Relaxed structures from a DFT study of CH3I adsorbed on Si-terminated hexagonal MoSi2(10-11)

They can include metastable forms and reference structures, such as a clean host or a free molecule. Learned potentials proposed many of the starting structures, and made any amorphous part.

A slab (CH3IMo18Si42), relaxed in rev-vdW-DF2 with the first 27 atoms held:
65
Lattice="10.3614 0 0 -1.1248 10.3002 0 0 0 25" pbc="T T F"
Si 4.466 0.665 6
Si 9.451 2.389 6.018
Si 7.545 4.098 6
Si 2.169 5.822 6.018
Si 0.262 7.532 6
Si 5.248 9.255 6.018
Si 1.502 1.751 6.596
Si 4.58 5.184 6.596
Si 7.659 8.617 6.596
Si 7.383 1.099 7.139
Mo 5.476 2.832 7.148
Si 0.1 4.532 7.139
Mo 8.555 6.265 7.148
Si 3.179 7.965 7.139
Mo 1.273 9.699 7.148
Mo 9.818 0.487 7.717
Mo 2.536 3.92 7.717
Mo 5.614 7.354 7.717
Si 3.408 1.566 8.296
Mo 8.417 3.292 8.287
Si 6.487 4.999 8.296
Mo 1.134 6.726 8.287
Si -0.796 8.433 8.296
Mo 4.213 10.159 8.287
Si 0.491 2.657 8.839
Si 3.57 6.09 8.839
Si 6.649 9.524 8.839
Si 1.391 0.371 9.372
Si 6.363 2.104 9.429
Si 4.47 3.805 9.374
Si 9.443 5.538 9.43
Si 7.55 7.239 9.373
Si 2.163 8.973 9.432
Si 8.769 1.48 10.082
Si 1.486 4.917 10.085
Si 4.57 8.34 10.071
Mo 2.343 2.559 10.478
Mo 5.422 5.987 10.479
Mo 8.5 9.424 10.482
Si 4.272 0.84 10.597
Si 7.355 4.27 10.588
Si 0.072 7.708 10.586
Mo 6.705 0.19 11.168
Mo 9.782 3.627 11.182
Mo 2.503 7.061 11.187
Mo 5.258 3.051 11.615
Mo 8.338 6.487 11.616
Mo 1.055 9.924 11.606
Si 0.317 1.282 11.827
Si 3.393 4.708 11.834
Si 6.466 8.145 11.834
Si 7.658 2.401 12.23
Si 0.376 5.849 12.235
Si 3.456 9.266 12.244
Si 8.781 0.021 12.822
Si 3.209 1.738 12.822
Si 1.488 3.455 12.829
Si 6.313 5.164 12.821
Si 4.569 6.866 12.815
Si 9.393 8.598 12.827
H 6.236 9.088 15.184
I 3.613 9.654 15.302
C 5.495 8.795 15.934
H 5.359 7.711 15.965
H 5.721 9.216 16.917

A slab (CH3IMo18Si42), relaxed in rev-vdW-DF2 with the first 27 atoms held:
65
Lattice="10.3614 0 0 -1.1248 10.3002 0 0 0 25" pbc="T T F"
Si 4.466 0.665 6
Si 9.451 2.389 6.018
Si 7.545 4.098 6
Si 2.169 5.822 6.018
Si 0.262 7.532 6
Si 5.248 9.255 6.018
Si 1.502 1.751 6.596
Si 4.58 5.184 6.596
Si 7.659 8.617 6.596
Si 7.383 1.099 7.139
Mo 5.476 2.832 7.148
Si 0.1 4.532 7.139
Mo 8.555 6.265 7.148
Si 3.179 7.965 7.139
Mo 1.273 9.699 7.148
Mo 9.818 0.487 7.717
Mo 2.536 3.92 7.717
Mo 5.614 7.354 7.717
Si 3.408 1.566 8.296
Mo 8.417 3.292 8.287
Si 6.487 4.999 8.296
Mo 1.134 6.726 8.287
Si -0.796 8.433 8.296
Mo 4.213 10.159 8.287
Si 0.491 2.657 8.839
Si 3.57 6.09 8.839
Si 6.649 9.524 8.839
Si 1.391 0.372 9.374
Si 6.367 2.103 9.433
Si 4.47 3.805 9.37
Si 9.443 5.54 9.428
Si 7.548 7.239 9.374
Si 2.162 8.972 9.431
Si 8.772 1.473 10.076
Si 1.488 4.914 10.081
Si 4.567 8.353 10.089
Mo 2.341 2.557 10.482
Mo 5.422 5.994 10.477
Mo 8.501 9.418 10.476
Si 4.279 0.841 10.589
Si 7.349 4.275 10.589
Si 0.073 7.703 10.589
Mo 6.711 0.196 11.2
Mo 9.782 3.626 11.162
Mo 2.502 7.059 11.184
Mo 5.257 3.059 11.605
Mo 8.339 6.482 11.615
Mo 1.055 9.92 11.615
Si 0.307 1.28 11.843
Si 3.391 4.711 11.827
Si 6.478 8.143 11.836
Si 7.661 2.425 12.242
Si 0.378 5.832 12.228
Si 3.454 9.28 12.238
Si 8.794 0.005 12.82
Si 3.219 1.739 12.823
Si 1.479 3.453 12.831
Si 6.296 5.161 12.824
Si 4.573 6.881 12.827
Si 9.393 8.595 12.82
H 5.507 1.866 14.839
H 6.533 0.434 15.264
I 7.999 2.679 15.376
C 6.237 1.45 15.543
H 5.897 1.513 16.58

A slab (CH3IMo18Si42), relaxed in rev-vdW-DF2 with the first 27 atoms held:
65
Lattice="10.3614 0 0 -1.1248 10.3002 0 0 0 25" pbc="T T F"
Si 4.466 0.665 6
Si 9.451 2.389 6.018
Si 7.545 4.098 6
Si 2.169 5.822 6.018
Si 0.262 7.532 6
Si 5.248 9.255 6.018
Si 1.502 1.751 6.596
Si 4.58 5.184 6.596
Si 7.659 8.617 6.596
Si 7.383 1.099 7.139
Mo 5.476 2.832 7.148
Si 0.1 4.532 7.139
Mo 8.555 6.265 7.148
Si 3.179 7.965 7.139
Mo 1.273 9.699 7.148
Mo 9.818 0.487 7.717
Mo 2.536 3.92 7.717
Mo 5.614 7.354 7.717
Si 3.408 1.566 8.296
Mo 8.417 3.292 8.287
Si 6.487 4.999 8.296
Mo 1.134 6.726 8.287
Si -0.796 8.433 8.296
Mo 4.213 10.159 8.287
Si 0.491 2.657 8.839
Si 3.57 6.09 8.839
Si 6.649 9.524 8.839
Si 1.391 0.371 9.371
Si 6.365 2.106 9.428
Si 4.469 3.805 9.374
Si 9.444 5.538 9.431
Si 7.549 7.239 9.374
Si 2.163 8.97 9.433
Si 8.77 1.48 10.081
Si 1.488 4.92 10.089
Si 4.569 8.34 10.076
Mo 2.343 2.56 10.477
Mo 5.422 5.985 10.476
Mo 8.498 9.424 10.482
Si 4.27 0.842 10.589
Si 7.356 4.27 10.589
Si 0.075 7.708 10.589
Mo 6.703 0.192 11.163
Mo 9.784 3.626 11.184
Mo 2.507 7.063 11.199
Mo 5.261 3.048 11.615
Mo 8.338 6.487 11.615
Mo 1.053 9.925 11.605
Si 0.312 1.278 11.827
Si 3.399 4.709 11.836
Si 6.465 8.147 11.843
Si 7.66 2.399 12.229
Si 0.376 5.847 12.238
Si 3.458 9.291 12.243
Si 8.762 0.02 12.831
Si 3.217 1.727 12.824
Si 1.494 3.448 12.827
Si 6.314 5.161 12.82
Si 4.59 6.872 12.82
Si 9.377 8.606 12.822
H 1.319 8.671 14.802
H 2.351 7.272 15.318
I 3.781 9.541 15.381
C 2.033 8.294 15.545
H 1.659 8.394 16.567

A slab (CH3IMo18Si42), relaxed in rev-vdW-DF2 with the first 27 atoms held:
65
Lattice="10.3614 0 0 -1.1248 10.3002 0 0 0 25" pbc="T T F"
Si 4.466 0.665 6
Si 9.451 2.389 6.018
Si 7.545 4.098 6
Si 2.169 5.822 6.018
Si 0.262 7.532 6
Si 5.248 9.255 6.018
Si 1.502 1.751 6.596
Si 4.58 5.184 6.596
Si 7.659 8.617 6.596
Si 7.383 1.099 7.139
Mo 5.476 2.832 7.148
Si 0.1 4.532 7.139
Mo 8.555 6.265 7.148
Si 3.179 7.965 7.139
Mo 1.273 9.699 7.148
Mo 9.818 0.487 7.717
Mo 2.536 3.92 7.717
Mo 5.614 7.354 7.717
Si 3.408 1.566 8.296
Mo 8.417 3.292 8.287
Si 6.487 4.999 8.296
Mo 1.134 6.726 8.287
Si -0.796 8.433 8.296
Mo 4.213 10.159 8.287
Si 0.491 2.657 8.839
Si 3.57 6.09 8.839
Si 6.649 9.524 8.839
Si 1.391 0.371 9.371
Si 6.365 2.107 9.427
Si 4.469 3.805 9.374
Si 9.444 5.538 9.431
Si 7.549 7.239 9.374
Si 2.163 8.97 9.433
Si 8.77 1.48 10.081
Si 1.488 4.92 10.089
Si 4.569 8.34 10.076
Mo 2.343 2.56 10.477
Mo 5.422 5.985 10.476
Mo 8.498 9.424 10.482
Si 4.27 0.842 10.588
Si 7.356 4.27 10.589
Si 0.075 7.708 10.589
Mo 6.703 0.193 11.162
Mo 9.784 3.626 11.184
Mo 2.507 7.063 11.2
Mo 5.261 3.048 11.615
Mo 8.338 6.487 11.615
Mo 1.053 9.925 11.605
Si 0.312 1.278 11.827
Si 3.399 4.709 11.836
Si 6.464 8.147 11.843
Si 7.66 2.399 12.228
Si 0.376 5.847 12.239
Si 3.458 9.291 12.242
Si 8.761 0.02 12.831
Si 3.217 1.728 12.823
Si 1.495 3.448 12.828
Si 6.313 5.162 12.82
Si 4.589 6.872 12.821
Si 9.377 8.606 12.822
H 1.31 8.771 14.817
H 2.303 7.34 15.321
I 3.803 9.564 15.37
C 2.019 8.371 15.552
H 1.66 8.483 16.578

A slab (CH3IMo18Si42), relaxed in rev-vdW-DF2 with the first 27 atoms held:
65
Lattice="10.3614 0 0 -1.1248 10.3002 0 0 0 25" pbc="T T F"
Si 4.466 0.665 6
Si 9.451 2.389 6.018
Si 7.545 4.098 6
Si 2.169 5.822 6.018
Si 0.262 7.532 6
Si 5.248 9.255 6.018
Si 1.502 1.751 6.596
Si 4.58 5.184 6.596
Si 7.659 8.617 6.596
Si 7.383 1.099 7.139
Mo 5.476 2.832 7.148
Si 0.1 4.532 7.139
Mo 8.555 6.265 7.148
Si 3.179 7.965 7.139
Mo 1.273 9.699 7.148
Mo 9.818 0.487 7.717
Mo 2.536 3.92 7.717
Mo 5.614 7.354 7.717
Si 3.408 1.566 8.296
Mo 8.417 3.292 8.287
Si 6.487 4.999 8.296
Mo 1.134 6.726 8.287
Si -0.796 8.433 8.296
Mo 4.213 10.159 8.287
Si 0.491 2.657 8.839
Si 3.57 6.09 8.839
Si 6.649 9.524 8.839
Si 1.392 0.372 9.373
Si 6.367 2.106 9.432
Si 4.47 3.804 9.372
Si 9.442 5.538 9.429
Si 7.549 7.238 9.374
Si 2.161 8.972 9.43
Si 8.774 1.473 10.071
Si 1.486 4.914 10.082
Si 4.565 8.35 10.085
Mo 2.342 2.557 10.482
Mo 5.422 5.992 10.478
Mo 8.5 9.42 10.479
Si 4.276 0.842 10.586
Si 7.351 4.274 10.597
Si 0.072 7.704 10.588
Mo 6.707 0.194 11.187
Mo 9.784 3.623 11.168
Mo 2.499 7.061 11.182
Mo 5.259 3.058 11.606
Mo 8.337 6.485 11.615
Mo 1.055 9.921 11.616
Si 0.308 1.278 11.834
Si 3.396 4.715 11.827
Si 6.472 8.142 11.834
Si 7.66 2.399 12.244
Si 0.375 5.835 12.23
Si 3.455 9.282 12.235
Si 8.772 0 12.815
Si 3.235 1.732 12.827
Si 1.499 3.455 12.822
Si 6.287 5.172 12.822
Si 4.566 6.889 12.829
Si 9.392 8.598 12.821
H 0.088 2.231 15.176
I 7.827 2.798 15.302
C 9.712 1.946 15.934
H 9.577 0.862 15.977
H 9.943 2.378 16.911
